Relaxed structures: Li2TlCl3

The outermost plane of Tl on both faces of a (010) film of Li2TlCl3 was replaced by Rb, In or Cs. The film has 18 atoms in its cell. They relaxed, at the in-plane lattice that an earlier step gave it.

A (010) film of Li2TlCl3, about 8 Å thick (on the ordered crystal's own axes), relaxed in PBEsol:
18
Lattice="12.5723 0 0 0 4.0444 0 0 0 18.1187" pbc="T T F"
Cl 3.736 0 6.417
Cl 8.836 0 6.417
Cl 0 2.022 6.589
Tl 6.286 2.022 6.616
Li 2.342 2.022 6.651
Li 10.23 2.022 6.651
Tl 0 0 9.059
Li 3.873 0 9.059
Cl 6.286 0 9.059
Li 8.7 0 9.059
Cl 2.674 2.022 9.059
Cl 9.898 2.022 9.059
Cl 0 2.022 11.53
Li 2.342 2.022 11.467
Tl 6.286 2.022 11.502
Li 10.23 2.022 11.467
Cl 3.736 0 11.701
Cl 8.836 0 11.701

A (010) film of Li2TlCl3, about 8 Å thick (on the ordered crystal's own axes), relaxed in r2SCAN:
18
Lattice="12.5723 0 0 0 4.0444 0 0 0 18.1187" pbc="T T F"
Cl 3.703 0 6.35
Cl 8.869 0 6.35
Cl 0 2.022 6.539
Tl 6.286 2.022 6.529
Li 2.336 2.022 6.611
Li 10.236 2.022 6.611
Tl 0 0 9.059
Li 3.888 0 9.059
Cl 6.286 0 9.059
Li 8.685 0 9.059
Cl 2.701 2.022 9.059
Cl 9.871 2.022 9.059
Li 2.336 2.022 11.508
Li 10.236 2.022 11.508
Cl 0 2.022 11.58
Tl 6.286 2.022 11.589
Cl 3.703 0 11.768
Cl 8.869 0 11.768

A (010) film of Li2TlCl3, about 8 Å thick (on the ordered crystal's own axes), with Rb for the outermost Tl, relaxed in PBEsol:
18
Lattice="12.5723 0 0 0 4.0444 0 0 0 18.2847" pbc="T T F"
Cl 3.681 0 6.438
Cl 8.892 0 6.438
Rb 6.286 2.022 6.598
Cl 0 2.022 6.684
Li 2.33 2.022 6.733
Li 10.242 2.022 6.733
Tl 0 0 9.142
Li 3.903 0 9.142
Cl 6.286 0 9.142
Li 8.67 0 9.142
Cl 2.708 2.022 9.142
Cl 9.864 2.022 9.142
Cl 0 2.022 11.601
Li 2.33 2.022 11.552
Li 10.242 2.022 11.552
Rb 6.286 2.022 11.686
Cl 3.681 0 11.847
Cl 8.892 0 11.847

A (010) film of Li2TlCl3, about 8 Å thick (on the ordered crystal's own axes), with Rb for the outermost Tl, relaxed in r2SCAN:
18
Lattice="12.5723 0 0 0 4.0444 0 0 0 18.2847" pbc="T T F"
Cl 3.66 0 6.371
Cl 8.912 0 6.371
Rb 6.286 2.022 6.53
Cl 0 2.022 6.632
Li 2.328 2.022 6.689
Li 10.244 2.022 6.689
Tl 0 0 9.142
Li 3.916 0 9.142
Cl 6.286 0 9.142
Li 8.657 0 9.142
Cl 2.73 2.022 9.142
Cl 9.842 2.022 9.142
Li 2.328 2.022 11.596
Li 10.244 2.022 11.596
Cl 0 2.022 11.653
Rb 6.286 2.022 11.755
Cl 3.66 0 11.914
Cl 8.912 0 11.914

A (010) film of Li2TlCl3, about 8 Å thick (on the ordered crystal's own axes), with In for the outermost Tl, relaxed in PBEsol:
18
Lattice="12.5723 0 0 0 4.0444 0 0 0 18.2847" pbc="T T F"
Cl 3.75 0 6.517
Cl 8.822 0 6.517
Cl 0 2.022 6.67
Li 2.345 2.022 6.735
In 6.286 2.022 6.722
Li 10.227 2.022 6.735
Tl 0 0 9.142
Li 3.866 0 9.142
Cl 6.286 0 9.142
Li 8.706 0 9.142
Cl 2.668 2.022 9.142
Cl 9.905 2.022 9.142
Cl 0 2.022 11.615
Li 2.345 2.022 11.55
In 6.286 2.022 11.563
Li 10.227 2.022 11.55
Cl 3.75 0 11.768
Cl 8.822 0 11.768

A (010) film of Li2TlCl3, about 8 Å thick (on the ordered crystal's own axes), with In for the outermost Tl, relaxed in r2SCAN:
18
Lattice="12.5723 0 0 0 4.0444 0 0 0 18.2847" pbc="T T F"
Cl 3.714 0 6.458
Cl 8.858 0 6.458
Cl 0 2.022 6.617
In 6.286 2.022 6.625
Li 2.336 2.022 6.696
Li 10.236 2.022 6.696
Tl 0 0 9.142
Li 3.878 0 9.142
Cl 6.286 0 9.142
Li 8.694 0 9.142
Cl 2.69 2.022 9.142
Cl 9.882 2.022 9.142
Li 2.336 2.022 11.588
Li 10.236 2.022 11.588
Cl 0 2.022 11.667
In 6.286 2.022 11.66
Cl 3.714 0 11.827
Cl 8.858 0 11.827

A (010) film of Li2TlCl3, about 8 Å thick (on the ordered crystal's own axes), with Cs for the outermost Tl, relaxed in PBEsol:
18
Lattice="12.5723 0 0 0 4.0444 0 0 0 18.2847" pbc="T T F"
Cl 3.568 0 6.399
Cl 9.005 0 6.399
Cs 6.286 2.022 6.411
Cl 0 2.022 6.695
Li 2.297 2.022 6.739
Li 10.276 2.022 6.739
Tl 0 0 9.142
Li 3.902 0 9.142
Cl 6.286 0 9.142
Li 8.67 0 9.142
Cl 2.727 2.022 9.142
Cl 9.845 2.022 9.142
Li 2.297 2.022 11.546
Li 10.276 2.022 11.546
Cl 0 2.022 11.59
Cl 3.568 0 11.886
Cl 9.005 0 11.886
Cs 6.286 2.022 11.874

A (010) film of Li2TlCl3, about 8 Å thick (on the ordered crystal's own axes), with Cs for the outermost Tl, relaxed in r2SCAN:
18
Lattice="12.5723 0 0 0 4.0444 0 0 0 18.2847" pbc="T T F"
Cl 3.531 0 6.322
Cl 9.042 0 6.322
Cs 6.286 2.022 6.314
Cl 0 2.022 6.646
Li 2.29 2.022 6.698
Li 10.282 2.022 6.698
Tl 0 0 9.142
Li 3.919 0 9.142
Cl 6.286 0 9.142
Li 8.653 0 9.142
Cl 2.753 2.022 9.142
Cl 9.82 2.022 9.142
Cl 0 2.022 11.639
Li 2.29 2.022 11.587
Li 10.282 2.022 11.587
Cl 3.531 0 11.963
Cl 9.042 0 11.963
Cs 6.286 2.022 11.971
